Relaxed point defects in Sr3B2O6 (Pnnm)

Each is one defect in a periodic cell, named by the atoms that it adds and removes. Nearby atoms may have rearranged, and its site needn't be the most stable one. Unless it was free, the lattice is the bulk crystal's, which may come from another functional.

One interstitial H atom (B16HO48Sr24, charge -1), relaxed in r2SCAN:
89
Lattice="0 6.5728 -9.7116 0 6.5728 9.7116 10.0209 6.5728 0" pbc="T T T"
B 7.333 11.409 -9.666
Sr 10.014 13.127 -9.634
O 6.636 11.628 -8.478
Sr 4.762 9.823 -7.867
H 2.51 9.787 -7.115
Sr 2.516 6.621 -6.698
Sr 7.508 13.135 -6.666
O 5.805 8.354 -6.073
O 9.185 11.337 -6.08
O 0.73 8.228 -5.993
O 4.248 11.463 -5.996
O 1.17 5.334 -4.865
B 5.162 8.118 -4.859
Sr 2.495 9.842 -4.881
Sr 7.49 9.857 -4.948
B 9.858 11.56 -4.873
O 3.833 7.764 -4.816
B 0.089 8.059 -4.788
B 4.895 11.634 -4.793
O 6.241 11.949 -4.763
O 8.763 14.319 -4.755
O 5.871 8.368 -3.678
O 9.167 11.304 -3.687
O 0.784 8.329 -3.604
O 4.201 11.366 -3.607
Sr 2.501 6.564 -3.052
Sr 7.513 13.127 -3.019
Sr 5.029 9.807 -1.834
Sr 9.963 9.825 -1.834
Sr 9.983 16.451 -1.829
O 1.607 5.047 -1.322
O 3.348 8.02 -1.186
O 8.338 8.018 -1.157
O 6.755 11.56 -1.215
O 1.643 11.676 -1.184
O 8.267 14.687 -1.203
Sr 5.049 13.105 -0.166
O 1.357 2.01 -0.113
O 3.638 4.536 -0.107
B 2.312 4.919 -0.124
Sr 9.966 13.156 -0.12
B 2.683 14.769 -0.143
B 2.649 8.29 -0.004
O 1.313 8.636 -0.042
O 3.681 11.057 -0.048
B 2.346 11.407 -0.004
B 7.389 11.365 0.017
B 7.624 14.898 0.023
O 8.671 17.632 0.047
Sr 5 6.564 0.066
B 7.683 8.287 0.05
O 6.345 8.634 0.053
O 8.725 11.036 0.07
O 6.288 15.226 0.061
O 1.655 5.303 1.037
O 3.35 14.366 1.004
O 3.315 8.097 1.206
O 8.381 8.07 1.237
O 1.684 11.602 1.208
O 6.656 11.651 1.171
O 8.349 14.628 1.186
Sr 0.021 9.825 1.824
Sr 4.971 9.885 1.819
Sr 0.236 3.289 1.852
Sr 2.489 6.522 3.011
Sr 7.495 13.133 2.991
O 5.822 8.365 3.636
O 9.191 11.339 3.634
O 0.835 8.36 3.661
O 4.16 11.34 3.665
B 0.138 8.118 4.845
B 5.154 8.137 4.845
Sr 7.522 9.841 4.774
B 9.849 11.576 4.839
O 6.189 11.918 4.844
O 8.821 14.348 4.826
O 1.159 5.357 4.864
O 3.82 7.793 4.855
Sr 2.491 9.855 4.899
B 4.85 11.579 4.853
O 0.8 8.349 6.049
O 5.847 8.385 6.031
O 9.156 11.329 6.03
O 4.182 11.344 6.054
Sr 2.471 6.553 6.656
Sr 7.512 13.136 6.686
Sr 5.045 9.881 7.877
O 3.376 8.082 8.362
O 6.678 11.675 8.55

One interstitial H atom (B16HO48Sr24, atomic moments summing to 0.6 μB), loosely relaxed in r2SCAN:
89
Lattice="0 6.5728 -9.7116 0 6.5728 9.7116 10.0209 6.5728 0" pbc="T T T"
O 3.332 8.045 -8.573
O 6.697 11.675 -8.514
Sr 5.045 9.897 -7.886
H 2.73 9.067 -7.503
Sr 2.473 6.542 -6.653
Sr 7.521 13.161 -6.668
O 0.741 8.29 -6.059
O 5.822 8.378 -6.063
O 9.176 11.344 -6.054
O 4.196 11.401 -6.078
Sr 2.5 9.832 -4.984
O 3.826 7.755 -4.851
B 5.155 8.12 -4.861
Sr 7.496 9.854 -4.853
B 4.853 11.595 -4.867
B 9.846 11.574 -4.851
O 1.164 5.336 -4.839
B 0.113 8.105 -4.832
O 6.191 11.934 -4.838
O 8.795 14.35 -4.774
O 0.843 8.375 -3.675
O 5.837 8.359 -3.665
O 4.154 11.314 -3.691
O 9.159 11.337 -3.66
Sr 2.499 6.575 -3.031
Sr 7.485 13.14 -3.023
Sr 4.987 9.847 -1.844
Sr 0.001 9.854 -1.847
Sr 9.984 9.857 -1.842
O 1.656 5.067 -1.22
O 3.331 8.052 -1.19
O 8.334 8.059 -1.195
O 6.668 11.634 -1.193
O 1.654 11.662 -1.192
O 8.335 14.645 -1.198
O 1.319 2.074 -0.053
O 3.667 4.495 -0.01
B 2.333 4.856 -0.018
B 7.36 4.852 -0.006
Sr 5.009 6.578 0.015
Sr 9.99 6.568 0.001
B 2.652 8.301 0.004
B 7.661 8.306 0.004
O 1.317 8.646 0
O 6.326 8.654 0.005
O 3.672 11.079 -0.001
O 8.684 11.064 0.009
B 2.336 11.424 0.001
B 7.349 11.404 0.006
Sr 5.024 13.132 -0.02
Sr 10.005 13.147 -0.025
B 7.662 14.88 0.001
O 6.324 15.221 0.006
O 8.691 17.636 -0.014
O 1.651 5.129 1.168
O 3.334 8.076 1.2
O 8.347 8.078 1.198
O 1.658 11.663 1.198
O 6.669 11.655 1.199
O 8.34 14.637 1.197
Sr 0.021 3.287 1.829
Sr 4.998 9.858 1.836
Sr 10.014 16.423 1.83
Sr 2.491 6.577 3.023
Sr 7.51 13.146 3.027
O 9.166 11.329 3.649
O 0.827 8.38 3.667
O 5.835 8.373 3.663
O 4.15 11.334 3.668
O 1.168 5.333 4.831
B 9.852 11.571 4.842
O 6.174 11.932 4.846
O 8.825 14.361 4.85
O 3.821 7.777 4.857
B 0.14 8.13 4.857
B 5.154 8.129 4.858
Sr 2.496 9.842 4.895
Sr 7.503 9.859 4.867
B 4.839 11.582 4.857
O 9.18 11.35 6.045
O 0.815 8.352 6.059
O 5.827 8.374 6.057
O 4.171 11.345 6.059
Sr 2.479 6.535 6.648
Sr 7.508 13.143 6.673
Sr 5.014 9.864 7.882
O 3.34 8.041 8.476
O 6.668 11.659 8.516
B 2.638 8.295 9.636
